Relaxed structures from a DFT study of the aqueous equilibrium C3H8NO2S⁺ ⇌ C3H7NO2S + H⁺; ligand, in any protonation state: L-cysteinate

They can include metastable forms and fragments. Learned potentials proposed many of the starting structures.

A dissolved species (3 C, 8 H, 1 N, 2 O and 1 S atoms, charge +1, singlet), relaxed in B3LYP-D4 in a continuum of water:
15
pbc="F F F"
N 0.641 1.352 0.694
C 0.247 -0.075 0.549
C -1.276 -0.229 0.49
S -2.083 0.612 -0.917
C 0.976 -0.655 -0.658
O 0.677 -1.931 -0.839
O 1.735 -0.012 -1.35
H 0.296 1.928 -0.09
H 0.258 1.747 1.566
H 0.613 -0.604 1.443
H -1.526 -1.297 0.49
H -1.713 0.216 1.395
H 1.665 1.463 0.728
H -1.666 -0.23 -1.887
H 1.155 -2.286 -1.614

A dissolved species (3 C, 8 H, 1 N, 2 O and 1 S atoms, charge +1, singlet), relaxed in B3LYP-D4 in a continuum of water:
15
pbc="F F F"
N -1.362 0.595 0.412
C -0.223 -0.365 0.391
C 0.038 -0.916 -1.012
S 0.745 0.275 -2.203
C 0.984 0.317 1.026
O 2.049 -0.467 1.016
O 0.947 1.437 1.491
H -1.166 1.458 -0.118
H -2.207 0.163 0.009
H -0.51 -1.206 1.042
H 0.774 -1.726 -0.926
H -0.887 -1.351 -1.415
H -0.399 0.918 -2.52
H 2.809 -0.015 1.434
H -1.592 0.883 1.374

A dissolved species (3 C, 8 H, 1 N, 2 O and 1 S atoms, charge +1, singlet), relaxed in B3LYP-D4 in a continuum of water:
15
pbc="F F F"
N 0.628 1.134 0.807
C 0.155 -0.258 0.556
C -1.372 -0.321 0.483
S -2.125 0.687 -0.843
C 0.822 -0.87 -0.673
O 1.729 -0.081 -1.23
O 0.53 -1.977 -1.068
H 1.652 1.184 0.896
H 0.35 1.78 0.051
H 0.483 -0.861 1.417
H -1.677 -1.369 0.38
H -1.792 0.06 1.424
H 0.227 1.496 1.686
H -1.75 -0.086 -1.884
H 2.137 -0.518 -2.003

A dissolved species (3 C, 8 H, 1 N, 2 O and 1 S atoms, charge +1, singlet), relaxed in B3LYP-D4 in a continuum of water:
15
pbc="F F F"
N 0.416 -0.694 -1.153
C -0.538 -0.281 -0.082
C -0.047 -0.69 1.306
S 1.442 0.195 1.89
C -0.868 1.207 -0.167
O -0.371 1.793 -1.246
O -1.539 1.76 0.676
H 0.034 -0.512 -2.093
H 1.322 -0.203 -1.096
H -1.478 -0.82 -0.285
H 0.121 -1.775 1.338
H -0.84 -0.453 2.026
H 2.363 -0.559 1.252
H 0.606 -1.706 -1.094
H -0.623 2.738 -1.273

A dissolved species (3 C, 8 H, 1 N, 2 O and 1 S atoms, charge +1, singlet), relaxed in B3LYP-D4 in a continuum of water:
15
pbc="F F F"
N -0.919 -1.131 -0.494
C 0.351 -0.427 -0.164
C 0.476 0.908 -0.901
S -0.674 2.217 -0.351
C 0.452 -0.314 1.353
O 1.548 0.326 1.725
O -0.376 -0.775 2.111
H -1.011 -1.254 -1.513
H -0.951 -2.067 -0.066
H 1.17 -1.082 -0.503
H 0.373 0.744 -1.983
H 1.485 1.301 -0.722
H -1.754 -0.624 -0.161
H -1.764 1.801 -1.03
H 1.596 0.378 2.7

A dissolved species with 12 outer waters (3 C, 32 H, 1 N, 14 O and 1 S atoms, charge +1, singlet), relaxed in B3LYP-D4 in a continuum of water:
51
pbc="F F F"
N -0.964 0.276 1.7
C -0.852 -1.183 1.489
C -1.838 -1.973 2.359
S -3.6 -1.557 2.113
C -1.007 -1.482 0.004
O -0.596 -2.68 -0.324
O -1.484 -0.669 -0.775
H -1.876 0.638 1.395
H -0.816 0.516 2.712
H 0.165 -1.477 1.787
H -1.678 -3.047 2.203
H -1.633 -1.751 3.415
H -0.201 0.764 1.16
H -3.753 -2.13 0.9
H -0.618 -2.83 -1.351
O -1.616 4.735 -1.395
H -2.127 4.123 -1.981
H -2.089 4.734 -0.549
O 2.511 -0.585 -1.14
H 2.057 -0.691 -2.013
H 3.421 -0.324 -1.349
O -0.524 -2.997 -2.851
H 0.064 -2.258 -3.155
H -0.061 -3.815 -3.09
O 1.034 -0.84 -3.429
H 0.457 -0.041 -3.308
H 1.456 -0.742 -4.296
O 2.66 -1.89 2.952
H 2.014 -2.322 3.531
H 2.485 -2.262 2.049
O -0.611 1.192 -2.691
H -0.068 1.896 -2.26
H -0.929 0.631 -1.956
O 0.672 3.275 -1.389
H -0.112 3.883 -1.331
H 1.381 3.785 -1.809
O 2.269 0.848 3.023
H 1.984 1.1 2.117
H 2.426 -0.126 2.974
O -2.737 2.93 -3.139
H -3.563 2.512 -2.85
H -2.045 2.233 -3.035
O 2.255 -2.847 0.417
H 1.309 -3.043 0.297
H 2.398 -2.057 -0.158
O -0.127 0.856 4.305
H -0.333 1.742 4.64
H 0.794 0.921 3.936
O 1.265 1.31 0.438
H 1.086 2.081 -0.148
H 1.693 0.635 -0.143

A dissolved species with 12 outer waters (3 C, 32 H, 1 N, 14 O and 1 S atoms, charge +1, singlet), relaxed in B3LYP-D4 in a continuum of water:
51
pbc="F F F"
N -0.468 1.062 1.884
C -0.207 -0.37 2.136
C -1.386 -1.058 2.834
S -2.912 -1.189 1.837
C 0.204 -1.07 0.848
O 0.514 -2.322 1.027
O 0.232 -0.492 -0.233
H -1.33 1.257 1.329
H -0.556 1.57 2.798
H 0.658 -0.429 2.815
H -1.076 -2.055 3.169
H -1.662 -0.476 3.724
H 0.326 1.52 1.381
H -2.48 -2.132 0.974
H 0.691 -2.816 0.142
O -0.337 2.473 4.312
H -0.948 3.222 4.384
H 0.535 2.869 4.06
O -1.571 0.911 -1.851
H -0.933 0.482 -1.245
H -2.17 0.168 -2.125
O 1.635 2.586 0.755
H 1.258 3.297 0.214
H 2.356 2.184 0.201
O 2.279 -2.756 -3.139
H 3.21 -3.022 -3.084
H 2.271 -1.785 -2.935
O 3.572 1.42 -0.731
H 3.084 0.872 -1.396
H 4.097 2.048 -1.25
O 2.105 3.28 3.382
H 2.349 4.216 3.443
H 2.007 3.098 2.416
O -1.981 -3.491 -1.588
H -2.365 -3.789 -0.749
H -1.008 -3.543 -1.452
O -3.14 -1.198 -2.556
H -4.014 -1.152 -2.139
H -2.72 -2.012 -2.181
O 2.024 -0.171 -2.344
H 1.413 -0.393 -1.611
H 1.473 0.385 -2.951
O -2.646 2.15 0.357
H -3.491 1.727 0.568
H -2.376 1.756 -0.508
O 0.774 -3.68 -1.133
H 1.037 -4.595 -0.945
H 1.369 -3.366 -1.874
O 0.274 1.309 -3.858
H -0.453 1.25 -3.189
H 0.484 2.253 -3.921

A dissolved species with 12 outer waters (3 C, 32 H, 1 N, 14 O and 1 S atoms, charge +1, singlet), relaxed in B3LYP-D4 in a continuum of water:
51
pbc="F F F"
N 0.715 -0.396 1.344
C 0.759 -1.854 1.105
C -0.587 -2.536 1.378
S -1.973 -2.078 0.276
C 1.289 -2.138 -0.299
O 1.502 -3.4 -0.508
O 1.468 -1.238 -1.116
H 0.165 0.094 0.63
H 0.278 -0.168 2.273
H 1.483 -2.277 1.819
H -0.45 -3.624 1.344
H -0.923 -2.273 2.391
H 1.681 0.027 1.322
H -1.525 -2.686 -0.843
H 1.815 -3.637 -1.491
O -1.835 1.243 -0.537
H -1.947 0.28 -0.43
H -0.963 1.353 -1.006
O 2.082 3.034 0.039
H 1.496 3.449 0.73
H 2.618 3.753 -0.327
O -0.668 0.427 3.623
H -1.101 1.167 3.125
H -0.133 0.857 4.306
O 0.438 4.048 1.921
H 0.843 4.018 2.801
H -0.351 3.447 1.978
O 2.738 -1.482 -3.593
H 2.172 -1.118 -4.291
H 2.267 -1.287 -2.753
O 2.24 -4.062 -2.815
H 1.455 -4.432 -3.29
H 2.461 -3.216 -3.274
O -4.079 2.821 -0.787
H -3.298 2.218 -0.79
H -4.811 2.291 -1.136
O 0.609 1.446 -1.686
H 0.96 0.551 -1.515
H 1.144 2.04 -1.108
O -4.171 3.518 1.872
H -4.872 3.027 2.327
H -4.258 3.27 0.918
O 0.022 -5.132 -4.019
H -0.696 -4.484 -4.098
H 0.17 -5.445 -4.926
O 3.207 0.817 1.169
H 3.6 1.048 2.024
H 2.907 1.676 0.78
O -1.678 2.343 1.983
H -1.701 1.924 1.087
H -2.562 2.773 2.074
